Relaxed structures from a DFT study of a vacancy of Zr in free-standing monolayer ZrNCl (β)

They can include metastable forms and reference structures, such as a clean host or a free molecule. Learned potentials proposed many of the starting structures, and made any amorphous part.

A slab (Cl54N54Zr53, charge -1, net moment 1 μB), relaxed in HSE06:
161
Lattice="16.2183 9.3637 0 -16.2183 9.3637 0 0 0 22" pbc="T T F"
Cl -3.685 2.172 7.785
Cl 0.022 2.098 7.888
Cl -8.997 5.195 7.936
Cl -5.4 5.217 7.931
Cl -1.806 5.19 7.938
Cl 1.788 5.22 7.933
Cl 5.377 5.189 7.942
Cl -7.223 8.315 7.94
Cl -3.608 8.328 7.931
Cl 3.604 8.333 7.936
Cl 7.193 8.318 7.924
Cl 10.778 8.307 7.877
Cl -0.003 8.35 7.929
Cl -9.048 11.426 7.948
Cl -5.432 11.426 7.928
Cl -1.806 11.448 7.938
Cl 5.413 11.444 7.938
Cl 9.009 11.449 7.923
Cl 1.808 11.455 7.947
Cl -7.251 14.538 7.916
Cl -3.629 14.535 7.899
Cl -1.773 17.65 7.869
Cl 3.556 2.073 8.009
Cl -10.843 8.317 7.957
Cl 0.003 14.563 7.985
Cl 3.607 14.573 7.951
Cl 1.595 17.792 8.146
Zr -1.905 1.109 9.403
Zr 7.174 4.142 9.749
Zr -7.2 4.159 9.741
Zr -3.603 4.183 9.741
Zr -0.003 4.192 9.731
Zr -5.415 7.287 9.745
Zr -1.802 7.315 9.74
Zr 1.806 7.309 9.742
Zr 5.397 7.282 9.745
Zr 8.99 7.264 9.714
Zr -3.62 10.408 9.743
Zr 7.215 10.399 9.743
Zr 10.806 10.392 9.712
Zr -5.436 13.505 9.726
Zr -3.629 16.617 9.666
Zr 3.584 4.164 9.771
Zr -9.017 7.273 9.759
Zr -10.854 10.385 9.786
Zr -7.24 10.391 9.751
Zr 0.003 10.428 9.755
Zr 3.612 10.419 9.754
Zr -1.816 13.515 9.755
Zr 1.81 13.538 9.778
Zr 5.416 13.524 9.756
Zr 3.599 16.641 9.8
Zr 1.772 1.069 9.931
Zr -0.035 16.583 9.913
N 12.621 9.373 10.063
N -5.436 15.584 10.139
N -1.813 3.049 10.204
N -5.374 3.121 10.167
N 5.377 3.112 10.21
N 1.752 3.177 10.205
N -7.201 6.228 10.191
N 7.189 6.23 10.177
N -3.603 6.254 10.18
N -0.001 6.284 10.17
N 3.593 6.252 10.192
N -12.637 9.343 10.221
N -9.033 9.35 10.204
N -5.422 9.36 10.187
N -1.807 9.385 10.186
N 1.807 9.387 10.192
N 5.416 9.365 10.189
N 9.021 9.352 10.162
N -7.24 12.468 10.182
N -3.631 12.478 10.178
N 0 12.493 10.205
N 3.618 12.488 10.201
N 7.229 12.478 10.185
N -1.874 15.576 10.172
N 1.827 15.595 10.212
N 5.43 15.587 10.2
N 15.863 9.481 10.481
N 14.893 9.735 11.345
N 12.559 7.283 11.804
N 10.885 10.364 11.843
N 1.947 1.159 11.912
N -3.565 4.18 11.883
N -0.041 4.248 11.864
N 3.596 4.181 11.916
N 7.188 4.156 11.898
N -8.988 7.267 11.907
N -5.406 7.28 11.896
N -1.81 7.31 11.888
N 1.804 7.311 11.893
N 5.403 7.285 11.894
N 8.997 7.272 11.862
N -10.818 10.396 11.932
N -7.222 10.396 11.9
N -3.621 10.402 11.893
N -0.001 10.41 11.905
N 3.622 10.402 11.904
N 7.24 10.393 11.89
N -5.438 13.518 11.872
N -1.826 13.493 11.905
N 1.817 13.501 11.928
N 5.435 13.503 11.903
N 9.05 13.498 11.886
N -0.018 16.391 11.904
N 3.646 16.617 11.911
Zr 12.778 9.259 12.2
Zr -1.727 3.21 12.316
Zr -7.199 6.224 12.342
Zr 3.598 6.249 12.349
Zr 7.198 6.235 12.333
Zr 10.791 6.237 12.305
Zr -3.602 6.261 12.336
Zr 0.001 6.299 12.334
Zr 9.061 9.347 12.313
Zr -5.421 9.365 12.341
Zr -1.809 9.389 12.342
Zr 1.81 9.385 12.347
Zr 5.425 9.363 12.342
Zr 10.856 12.445 12.301
Zr -7.231 12.479 12.337
Zr -3.625 12.488 12.337
Zr 7.234 12.47 12.336
Zr 1.786 3.11 12.391
Zr 5.378 3.108 12.362
Zr -12.661 9.355 12.414
Zr -9.027 9.351 12.36
Zr -0.002 12.502 12.359
Zr 3.618 12.487 12.36
Zr -1.798 15.599 12.38
Zr 1.79 15.614 12.414
Zr 5.413 15.596 12.359
Cl -0.104 2.159 14.007
Cl 12.821 11.312 13.956
Cl -5.364 5.16 14.136
Cl -1.815 5.228 14.133
Cl 8.998 5.207 14.132
Cl 14.235 8.22 14.111
Cl -3.61 8.324 14.148
Cl 7.231 8.317 14.133
Cl 10.818 8.316 14.08
Cl -5.423 11.443 14.144
Cl 9.095 11.414 14.123
Cl -3.675 14.545 14.129
Cl 3.625 2.129 14.214
Cl 5.407 5.221 14.155
Cl 1.771 5.252 14.155
Cl -10.745 8.298 14.175
Cl -7.185 8.308 14.155
Cl -0.01 8.336 14.153
Cl 3.613 8.327 14.152
Cl -9 11.45 14.161
Cl -1.828 11.425 14.157
Cl 1.814 11.416 14.166
Cl 5.45 11.418 14.154
Cl -0.024 14.478 14.215
Cl 3.666 14.502 14.177
Cl 7.261 14.53 14.152
Cl 1.966 17.575 14.178

A slab (Cl54N54Zr53, charge -2), relaxed in HSE06:
161
Lattice="16.2183 9.3637 0 -16.2183 9.3637 0 0 0 22" pbc="T T F"
Cl 12.492 11.509 7.74
Cl 0.049 2.075 7.852
Cl -5.424 5.227 7.908
Cl 1.817 5.223 7.913
Cl 5.387 5.184 7.948
Cl -1.801 5.262 7.865
Cl -7.231 8.32 7.946
Cl -3.613 8.343 7.925
Cl 3.602 8.342 7.939
Cl 7.182 8.313 7.925
Cl 10.757 8.284 7.867
Cl 0.007 8.368 7.924
Cl -5.427 11.428 7.939
Cl 8.974 11.438 7.908
Cl -1.8 11.463 7.948
Cl 5.392 11.457 7.947
Cl -7.248 14.528 7.924
Cl -3.619 14.535 7.915
Cl 7.198 14.565 7.942
Cl -1.777 17.639 7.854
Cl -10.858 8.319 7.982
Cl -12.632 11.429 8.014
Cl -9.04 11.422 7.963
Cl 1.801 11.474 7.963
Cl -0.001 14.583 8.017
Cl 3.579 14.599 7.982
Cl 1.581 17.809 8.195
Zr 14.321 10.455 9.401
Zr -3.593 4.171 9.693
Zr 0.007 4.188 9.678
Zr -1.799 7.304 9.724
Zr 1.803 7.305 9.748
Zr 8.988 7.261 9.725
Zr 10.805 10.381 9.694
Zr -5.43 13.505 9.749
Zr 9.017 13.515 9.74
Zr -3.628 16.62 9.68
Zr 3.587 4.151 9.781
Zr -9.023 7.272 9.78
Zr -5.408 7.275 9.751
Zr 5.393 7.282 9.755
Zr -10.87 10.379 9.814
Zr -7.238 10.384 9.771
Zr -3.615 10.408 9.755
Zr 0.002 10.435 9.768
Zr 3.602 10.431 9.771
Zr 7.21 10.4 9.751
Zr -9.041 13.499 9.768
Zr -1.806 13.537 9.782
Zr 5.404 13.533 9.781
Zr 1.79 13.58 9.815
Zr 3.576 16.657 9.848
Zr 1.716 1.078 10.002
N -1.798 3.116 10.037
N 12.619 9.355 10.04
Zr -0.08 16.694 10.003
N 10.83 12.467 10.132
N 1.772 3.171 10.207
N -7.203 6.227 10.19
N -3.595 6.236 10.161
N 7.187 6.226 10.186
N 0 6.273 10.152
N 3.594 6.252 10.193
N -9.034 9.348 10.222
N -5.417 9.35 10.195
N -1.804 9.382 10.186
N 1.803 9.388 10.199
N 5.408 9.371 10.196
N 9.015 9.35 10.162
N -10.833 12.469 10.229
N -7.233 12.463 10.2
N -3.622 12.48 10.194
N -0.002 12.502 10.23
N 3.6 12.505 10.222
N 7.219 12.479 10.191
N -5.438 15.583 10.154
N -1.867 15.599 10.21
N 5.42 15.592 10.227
N -12.651 9.347 10.268
N 1.793 15.639 10.269
N 15.824 9.586 10.527
N -1.405 0.812 11.469
N -3.528 4.101 11.83
N -0.041 4.189 11.822
N 12.563 7.297 11.824
N 10.899 10.358 11.832
N 3.611 4.189 11.931
N 7.197 4.155 11.916
N -8.981 7.262 11.925
N -5.384 7.251 11.896
N -1.807 7.291 11.869
N 1.789 7.298 11.893
N 5.403 7.289 11.901
N 8.995 7.275 11.87
N -7.21 10.386 11.917
N -3.616 10.394 11.901
N -0.006 10.408 11.916
N 3.614 10.406 11.917
N 7.241 10.392 11.897
N -5.431 13.52 11.894
N -1.828 13.497 11.932
N 5.434 13.501 11.925
N 9.057 13.492 11.88
N 1.963 1.178 11.982
N -10.808 10.396 11.961
N 1.806 13.518 11.962
N -0.044 16.429 11.982
N 3.645 16.617 11.961
Zr -1.654 2.968 12.177
Zr 12.817 9.305 12.178
Zr -7.182 6.211 12.339
Zr -3.567 6.186 12.315
Zr -0.02 6.24 12.318
Zr 7.2 6.238 12.341
Zr 10.798 6.252 12.319
Zr -5.405 9.339 12.346
Zr -1.807 9.364 12.341
Zr 5.423 9.366 12.346
Zr 9.072 9.351 12.316
Zr 10.89 12.434 12.271
Zr 7.243 12.469 12.34
Zr 1.792 3.125 12.424
Zr 5.384 3.111 12.381
Zr 3.593 6.251 12.351
Zr -9.019 9.347 12.376
Zr 1.799 9.371 12.352
Zr -7.221 12.475 12.352
Zr -3.622 12.481 12.351
Zr -0.007 12.501 12.381
Zr 3.609 12.492 12.376
Zr -1.817 15.604 12.425
Zr 5.413 15.596 12.382
Zr -12.657 9.368 12.456
Zr 1.772 15.632 12.456
Cl 12.832 11.314 13.954
Cl -0.023 2.283 14.128
Cl -5.336 5.129 14.122
Cl -1.807 5.232 14.108
Cl 8.999 5.207 14.149
Cl 14.226 8.235 14.127
Cl -3.599 8.302 14.144
Cl -0.016 8.321 14.148
Cl 7.223 8.32 14.144
Cl 10.775 8.303 14.111
Cl 9.104 11.412 14.122
Cl 5.416 5.234 14.174
Cl 1.779 5.273 14.159
Cl -10.721 8.295 14.212
Cl -7.163 8.29 14.169
Cl 3.607 8.327 14.162
Cl -8.979 11.449 14.186
Cl -5.412 11.431 14.162
Cl -1.83 11.411 14.174
Cl 1.808 11.407 14.186
Cl 5.451 11.413 14.17
Cl -3.682 14.542 14.16
Cl 3.669 14.492 14.212
Cl 7.278 14.52 14.169
Cl 1.984 17.576 14.243
Cl 3.669 2.15 14.259
Cl -0.033 14.467 14.26

A slab (Cl54N54Zr53, charge +2), relaxed in r2SCAN+rVV10:
161
Lattice="16.2167 9.3627 0 -16.2167 9.3627 0 0 0 22" pbc="T T F"
Cl 0.009 2.064 7.839
Cl 0.007 14.473 7.844
Cl -3.581 2.109 7.886
Cl 3.602 2.114 7.879
Cl -8.969 5.199 7.908
Cl -5.379 5.191 7.929
Cl -1.789 5.198 7.912
Cl 1.807 5.202 7.909
Cl 5.399 5.195 7.926
Cl 8.988 5.2 7.908
Cl -7.227 8.318 7.917
Cl -3.617 8.315 7.908
Cl 0.008 8.336 7.895
Cl 3.636 8.318 7.907
Cl 7.247 8.32 7.918
Cl -10.883 8.37 7.921
Cl 10.907 8.374 7.928
Cl -9.053 11.439 7.928
Cl -5.442 11.428 7.902
Cl -1.823 11.419 7.88
Cl 1.84 11.42 7.879
Cl 5.461 11.43 7.902
Cl 9.075 11.438 7.932
Cl -3.643 14.559 7.862
Cl 3.66 14.558 7.86
Cl -1.622 17.766 7.988
Cl 1.635 17.767 7.985
Zr -1.822 1.153 9.54
Zr 1.848 1.155 9.535
Zr 0.008 16.392 9.641
Zr -7.178 4.156 9.716
Zr -3.595 4.202 9.734
Zr 3.615 4.205 9.729
Zr 7.197 4.157 9.714
Zr 0.01 4.258 9.679
Zr -8.994 7.274 9.704
Zr -5.409 7.289 9.714
Zr -1.807 7.329 9.695
Zr 1.825 7.33 9.694
Zr 5.428 7.291 9.713
Zr 9.012 7.274 9.707
Zr -10.825 10.407 9.738
Zr -7.227 10.399 9.708
Zr -3.627 10.399 9.693
Zr 0.009 10.409 9.682
Zr 3.644 10.4 9.692
Zr 7.245 10.4 9.709
Zr 10.846 10.407 9.746
Zr -5.429 13.51 9.68
Zr -1.833 13.458 9.66
Zr 1.85 13.459 9.659
Zr 5.447 13.511 9.68
Zr -3.611 16.624 9.673
Zr 3.629 16.624 9.666
N -10.797 6.235 10.132
N 0.009 6.298 10.144
N 1.826 9.39 10.149
N -3.633 12.472 10.14
N 0.009 12.478 10.12
N 3.651 12.474 10.139
N -1.865 15.538 10.061
N 1.881 15.539 10.059
N -5.403 15.597 10.135
N -5.356 3.11 10.193
N -1.783 3.132 10.171
N 1.804 3.137 10.165
N 5.375 3.112 10.187
N -7.197 6.233 10.174
N 7.215 6.233 10.173
N -3.594 6.258 10.176
N 3.613 6.261 10.174
N -12.737 9.442 10.195
N -9.039 9.36 10.169
N -5.425 9.361 10.168
N -1.808 9.389 10.15
N 5.443 9.363 10.168
N 9.057 9.361 10.172
N 12.763 9.444 10.212
N -7.232 12.477 10.162
N 7.251 12.478 10.163
N 0.027 0.795 11.135
N -1.139 1.065 11.61
N 1.197 1.058 11.616
N 0.007 16.533 11.63
N 0.011 4.267 11.826
N -12.576 7.28 11.793
N 12.589 7.275 11.8
N -5.427 13.514 11.849
N -1.803 13.517 11.827
N 1.82 13.518 11.826
N 5.444 13.517 11.849
N -7.157 4.146 11.882
N 7.176 4.146 11.88
N -3.545 4.176 11.9
N 3.566 4.179 11.896
N -8.999 7.269 11.868
N -5.401 7.286 11.884
N -1.797 7.325 11.863
N 1.816 7.326 11.862
N 5.419 7.287 11.883
N 9.015 7.269 11.87
N -10.86 10.363 11.885
N -7.23 10.397 11.876
N -3.616 10.412 11.864
N 0.009 10.416 11.85
N 3.634 10.414 11.863
N 7.246 10.398 11.877
N 10.873 10.362 11.892
Zr -5.36 3.111 12.346
Zr 5.378 3.11 12.341
Zr -7.191 6.234 12.344
Zr 7.208 6.233 12.343
Zr -3.592 6.276 12.347
Zr 0.01 6.349 12.331
Zr 3.611 6.278 12.345
Zr -12.645 9.262 12.321
Zr -9.022 9.347 12.338
Zr 9.035 9.347 12.341
Zr 12.647 9.254 12.334
Zr -5.414 9.373 12.34
Zr -1.803 9.406 12.326
Zr 1.821 9.407 12.325
Zr 5.43 9.374 12.339
Zr -7.225 12.474 12.333
Zr -3.605 12.495 12.318
Zr 0.009 12.503 12.291
Zr 3.623 12.497 12.317
Zr 7.241 12.477 12.334
Zr -5.415 15.572 12.315
Zr -1.756 15.627 12.261
Zr 1.773 15.629 12.26
Zr 5.428 15.577 12.312
Zr -1.701 3.222 12.37
Zr 1.726 3.222 12.366
Cl -14.394 8.331 13.94
Cl 14.414 8.338 13.936
Cl -3.384 1.983 14.007
Cl 3.407 1.987 14.006
Cl -8.99 5.192 14.118
Cl -5.363 5.182 14.133
Cl 5.381 5.182 14.131
Cl -1.776 5.263 14.118
Cl 1.798 5.264 14.117
Cl -10.851 8.301 14.095
Cl -7.218 8.316 14.128
Cl -3.598 8.343 14.125
Cl 3.616 8.344 14.125
Cl 7.232 8.316 14.129
Cl 10.86 8.296 14.103
Cl 0.01 8.366 14.122
Cl -9.064 11.425 14.124
Cl 9.079 11.427 14.127
Cl -5.419 11.452 14.117
Cl -1.796 11.472 14.103
Cl 1.814 11.473 14.103
Cl 5.435 11.454 14.116
Cl -7.212 14.551 14.119
Cl -3.599 14.579 14.076
Cl 0.009 14.617 14.056
Cl 3.616 14.582 14.074
Cl 0.013 2.378 14.161

A slab (Cl54N54Zr53, charge +2), relaxed in rev-vdW-DF2:
161
Lattice="16.242 9.3773 0 -16.242 9.3773 0 0 0 22" pbc="T T F"
Cl 0 2.064 7.832
Cl -0.002 14.493 7.836
Cl -3.594 2.114 7.881
Cl 3.594 2.117 7.874
Cl -8.991 5.205 7.902
Cl -5.396 5.198 7.924
Cl -1.801 5.202 7.909
Cl 1.8 5.205 7.906
Cl 5.397 5.201 7.92
Cl 8.993 5.207 7.901
Cl -7.248 8.329 7.911
Cl -3.633 8.325 7.903
Cl -0.001 8.345 7.889
Cl 3.633 8.328 7.901
Cl 7.25 8.331 7.912
Cl -10.908 8.382 7.913
Cl 10.915 8.386 7.92
Cl -5.46 11.444 7.896
Cl -1.835 11.433 7.873
Cl 1.834 11.434 7.872
Cl 5.461 11.445 7.896
Cl -9.078 11.455 7.922
Cl 9.082 11.455 7.926
Cl -3.658 14.579 7.855
Cl 3.657 14.577 7.853
Cl -1.634 17.792 7.977
Cl 1.63 17.792 7.974
Zr -1.83 1.152 9.536
Zr 1.837 1.153 9.533
Zr 0 16.421 9.635
Zr -7.198 4.162 9.713
Zr -3.609 4.206 9.733
Zr 3.61 4.208 9.728
Zr 7.198 4.162 9.71
Zr 0.001 4.262 9.679
Zr -9.018 7.284 9.701
Zr -5.427 7.299 9.711
Zr -1.819 7.338 9.693
Zr 1.819 7.339 9.692
Zr 5.428 7.3 9.71
Zr 9.018 7.285 9.703
Zr -10.854 10.421 9.734
Zr -7.248 10.414 9.704
Zr -3.642 10.413 9.69
Zr -0.001 10.422 9.679
Zr 3.641 10.414 9.689
Zr 7.249 10.415 9.705
Zr 10.856 10.421 9.741
Zr -5.447 13.53 9.676
Zr -1.844 13.478 9.655
Zr 1.843 13.478 9.654
Zr 5.446 13.53 9.676
Zr -3.625 16.65 9.667
Zr 3.625 16.649 9.66
N 0 6.306 10.141
N -1.82 9.402 10.146
N 1.819 9.403 10.145
N -3.648 12.49 10.134
N -0.001 12.496 10.114
N 3.648 12.491 10.133
N -5.42 15.62 10.129
N -1.875 15.561 10.054
N 1.874 15.561 10.052
N 5.419 15.621 10.127
N -5.373 3.114 10.188
N -1.793 3.134 10.17
N 1.794 3.137 10.166
N 5.374 3.115 10.182
N -7.218 6.241 10.169
N 7.218 6.242 10.168
N -3.609 6.266 10.172
N 3.609 6.268 10.17
N -9.064 9.374 10.164
N -5.444 9.375 10.163
N 5.444 9.376 10.163
N 9.064 9.374 10.167
N -12.766 9.451 10.186
N 12.775 9.455 10.203
N -7.253 12.496 10.157
N 7.253 12.496 10.158
N 0.019 0.784 11.148
N -1.154 1.067 11.619
N 1.196 1.056 11.628
N 0 16.565 11.631
N 0.001 4.274 11.829
N -12.606 7.289 11.792
N 12.602 7.285 11.798
N 0 10.431 11.85
N -5.445 13.534 11.848
N -1.815 13.537 11.825
N 1.814 13.538 11.824
N 5.444 13.536 11.848
N -7.177 4.151 11.883
N -3.56 4.182 11.902
N 3.562 4.183 11.898
N 7.177 4.151 11.88
N -9.023 7.28 11.867
N -5.419 7.296 11.884
N -1.81 7.335 11.864
N 1.81 7.336 11.863
N 5.419 7.297 11.883
N 9.021 7.279 11.869
N -10.891 10.378 11.885
N -7.252 10.412 11.876
N -3.632 10.427 11.864
N 3.631 10.428 11.863
N 7.25 10.413 11.877
N 10.885 10.377 11.892
Zr -5.377 3.114 12.345
Zr 5.376 3.112 12.34
Zr -7.213 6.243 12.342
Zr 7.211 6.241 12.341
Zr -3.608 6.285 12.347
Zr 3.608 6.286 12.345
Zr 0.001 6.357 12.331
Zr -12.682 9.278 12.315
Zr 12.665 9.271 12.329
Zr -9.048 9.361 12.335
Zr -5.433 9.386 12.338
Zr -1.815 9.42 12.324
Zr 1.815 9.421 12.323
Zr 5.431 9.387 12.337
Zr 9.042 9.36 12.338
Zr -7.245 12.493 12.331
Zr -3.62 12.514 12.315
Zr 0 12.521 12.287
Zr 3.619 12.515 12.314
Zr 7.243 12.495 12.332
Zr -5.43 15.596 12.312
Zr 5.426 15.6 12.309
Zr -1.767 15.65 12.258
Zr 1.767 15.651 12.256
Zr -1.714 3.225 12.372
Zr 1.72 3.225 12.369
Cl -14.425 8.341 13.943
Cl 14.429 8.35 13.938
Cl -3.401 1.987 14.013
Cl 3.406 1.99 14.013
Cl -5.381 5.19 14.135
Cl 5.38 5.189 14.132
Cl -1.789 5.271 14.122
Cl 1.792 5.272 14.121
Cl -10.88 8.313 14.094
Cl -7.24 8.329 14.128
Cl 7.236 8.328 14.129
Cl 10.872 8.309 14.101
Cl -3.613 8.356 14.127
Cl 0.001 8.378 14.124
Cl 3.613 8.356 14.126
Cl -9.088 11.441 14.125
Cl 9.084 11.442 14.128
Cl -5.437 11.469 14.117
Cl -1.808 11.489 14.103
Cl 1.808 11.49 14.103
Cl 5.435 11.471 14.117
Cl -7.231 14.573 14.119
Cl -3.613 14.601 14.076
Cl 0 14.637 14.056
Cl 3.611 14.603 14.074
Cl 7.228 14.576 14.118
Cl 0.003 2.385 14.168

A slab (Cl54N54Zr53, charge +1, net moment 1 μB), relaxed in rev-vdW-DF2:
161
Lattice="16.242 9.3773 0 -16.242 9.3773 0 0 0 22" pbc="T T F"
Cl -3.723 2.189 7.761
Cl 0.023 2.053 7.937
Cl 3.609 2.106 7.985
Cl -8.991 5.189 7.979
Cl -5.401 5.21 7.992
Cl -1.825 5.158 8.001
Cl 1.782 5.239 7.958
Cl 5.408 5.222 7.973
Cl 9.009 5.212 7.969
Cl -10.818 8.318 7.965
Cl -7.211 8.325 7.979
Cl -3.611 8.333 7.982
Cl 3.616 8.347 7.977
Cl 7.231 8.339 7.98
Cl -0.011 8.353 7.976
Cl 10.878 8.379 7.986
Cl -9.026 11.457 7.974
Cl -5.425 11.453 7.975
Cl -1.814 11.458 7.983
Cl 1.813 11.455 7.984
Cl 5.435 11.452 7.983
Cl 9.042 11.455 7.991
Cl -3.628 14.589 7.959
Cl -0.007 14.557 8.008
Cl 3.629 14.573 7.971
Cl -1.695 17.723 8.015
Cl 1.592 17.808 8.176
Zr -2.053 1.233 9.305
Zr 1.908 1.11 9.826
Zr -7.22 4.169 9.788
Zr -3.641 4.23 9.813
Zr 0.003 4.215 9.76
Zr 3.62 4.201 9.775
Zr 7.203 4.159 9.779
Zr -9.014 7.284 9.781
Zr -5.428 7.314 9.787
Zr -1.806 7.335 9.784
Zr 1.812 7.324 9.77
Zr 5.412 7.298 9.783
Zr 9.001 7.276 9.776
Zr -10.808 10.413 9.782
Zr -7.23 10.416 9.782
Zr -3.622 10.423 9.786
Zr 0.003 10.433 9.791
Zr 3.62 10.419 9.788
Zr 7.212 10.416 9.789
Zr 10.785 10.417 9.808
Zr -5.436 13.529 9.768
Zr -1.825 13.509 9.791
Zr 1.831 13.507 9.798
Zr 5.431 13.535 9.784
Zr -3.629 16.646 9.753
Zr 3.64 16.649 9.785
Zr 0.014 16.491 9.892
N -5.384 3.116 10.239
N 5.4 3.126 10.23
N 1.779 3.199 10.192
N -7.207 6.237 10.244
N 7.209 6.246 10.234
N 10.815 6.244 10.208
N -3.614 6.279 10.243
N -0.002 6.282 10.215
N 3.604 6.269 10.232
N -12.599 9.367 10.19
N -9.02 9.364 10.237
N -5.423 9.382 10.243
N -1.809 9.396 10.244
N 1.808 9.393 10.24
N 5.423 9.374 10.245
N 9.024 9.369 10.239
N 12.72 9.48 10.213
N -7.238 12.497 10.231
N -3.635 12.498 10.235
N -0.003 12.503 10.249
N 3.637 12.49 10.245
N 7.242 12.494 10.244
N -1.877 15.593 10.216
N 1.859 15.573 10.218
N 5.446 15.608 10.228
N -1.847 3.01 10.276
N 15.864 9.523 10.719
N 14.956 9.726 11.452
N 1.891 1.103 11.827
N -0.035 4.236 11.901
N 3.592 4.171 11.94
N 7.198 4.16 11.95
N -12.596 7.275 11.912
N 1.807 7.313 11.945
N 9.01 7.28 11.943
N 12.576 7.302 11.888
N 10.856 10.376 11.948
N -5.441 13.54 11.938
N 0.004 16.452 11.896
N -7.185 4.148 11.957
N -3.595 4.212 11.958
N -9.005 7.283 11.951
N -5.42 7.305 11.962
N -1.806 7.316 11.954
N 5.408 7.287 11.956
N -10.835 10.41 11.951
N -7.231 10.419 11.956
N -3.62 10.423 11.959
N 0.001 10.424 11.964
N 3.621 10.412 11.963
N 7.23 10.41 11.962
N -1.822 13.526 11.96
N 1.824 13.516 11.97
N 5.44 13.531 11.954
Zr 1.784 3.092 12.38
Zr -1.754 3.278 12.423
Zr -10.818 6.246 12.41
Zr -7.218 6.249 12.419
Zr 3.601 6.246 12.411
Zr 7.199 6.235 12.411
Zr -3.619 6.303 12.422
Zr 0.014 6.313 12.401
Zr 12.648 9.266 12.389
Zr -12.683 9.359 12.408
Zr -9.041 9.37 12.417
Zr -5.43 9.393 12.421
Zr -1.807 9.406 12.421
Zr 1.811 9.396 12.419
Zr 5.415 9.37 12.422
Zr 9.018 9.356 12.414
Zr -10.855 12.485 12.403
Zr -7.244 12.496 12.409
Zr -3.624 12.507 12.416
Zr 0.005 12.516 12.423
Zr 3.624 12.501 12.428
Zr 7.229 12.495 12.418
Zr 10.841 12.491 12.406
Zr -5.447 15.601 12.392
Zr -1.787 15.625 12.427
Zr 1.815 15.633 12.445
Cl -0.144 1.992 13.91
Cl -3.442 1.996 14.059
Cl 14.315 8.315 14.12
Cl 3.56 2.085 14.193
Cl -8.989 5.191 14.21
Cl -5.38 5.182 14.214
Cl -1.796 5.227 14.212
Cl 1.759 5.201 14.188
Cl 5.393 5.201 14.207
Cl 9.009 5.209 14.205
Cl -10.799 8.32 14.199
Cl -7.213 8.329 14.216
Cl -3.611 8.342 14.222
Cl -0.002 8.34 14.216
Cl 3.607 8.323 14.215
Cl 7.229 8.323 14.213
Cl 10.843 8.331 14.179
Cl 1.814 11.446 14.225
Cl 5.442 11.446 14.22
Cl 9.083 11.44 14.208
Cl -9.039 11.461 14.209
Cl -5.431 11.469 14.213
Cl -1.819 11.459 14.219
Cl -3.655 14.596 14.193
Cl -0.014 14.552 14.239
Cl 3.658 14.557 14.214
Cl 1.935 17.631 14.159
